Relaxed crystal structures

La6IrO12 (R-3), relaxed in r2SCAN+rVV10:
{"group": "R-3", "cell": {"a": 10.274, "c": 9.892}, "sites": [["La", "18f", 0.0481, 0.256, 0.649], ["Ir", "3a", 0, 0, 0], ["O", "18f", 0.0379, 0.2279, 0.405], ["O", "18f", 0.0429, 0.1777, 0.8938]]}

Sc6ReO12 (R-3), relaxed in r2SCAN+rVV10:
{"group": "R-3", "cell": {"a": 9.224, "c": 8.677}, "sites": [["Sc", "18f", 0.0335, 0.2495, 0.6402], ["Re", "3a", 0, 0, 0], ["O", "18f", 0.0259, 0.1869, 0.8819], ["O", "18f", 0.0249, 0.2171, 0.3945]]}

Sc6IrO12 (R-3), relaxed in r2SCAN+rVV10:
{"group": "R-3", "cell": {"a": 9.211, "c": 8.7}, "sites": [["Sc", "18f", 0.0348, 0.2504, 0.6401], ["Ir", "3a", 0, 0, 0], ["O", "18f", 0.0289, 0.189, 0.8816], ["O", "18f", 0.0255, 0.2177, 0.3952]]}

La6CoO12 (R-3), relaxed in r2SCAN+rVV10:
{"group": "R-3", "cell": {"a": 10.185, "c": 9.822}, "sites": [["La", "18f", 0.0514, 0.258, 0.651], ["Co", "3a", 0, 0, 0], ["O", "18f", 0.0402, 0.2292, 0.4065], ["O", "18f", 0.043, 0.1724, 0.896]]}

In6IrO12 (R-3), relaxed in r2SCAN+rVV10:
{"group": "R-3", "cell": {"a": 9.445, "c": 8.951}, "sites": [["In", "18f", 0.0373, 0.2519, 0.646], ["Ir", "3a", 0, 0, 0], ["O", "18f", 0.0273, 0.1847, 0.8849], ["O", "18f", 0.0229, 0.2201, 0.3957]]}
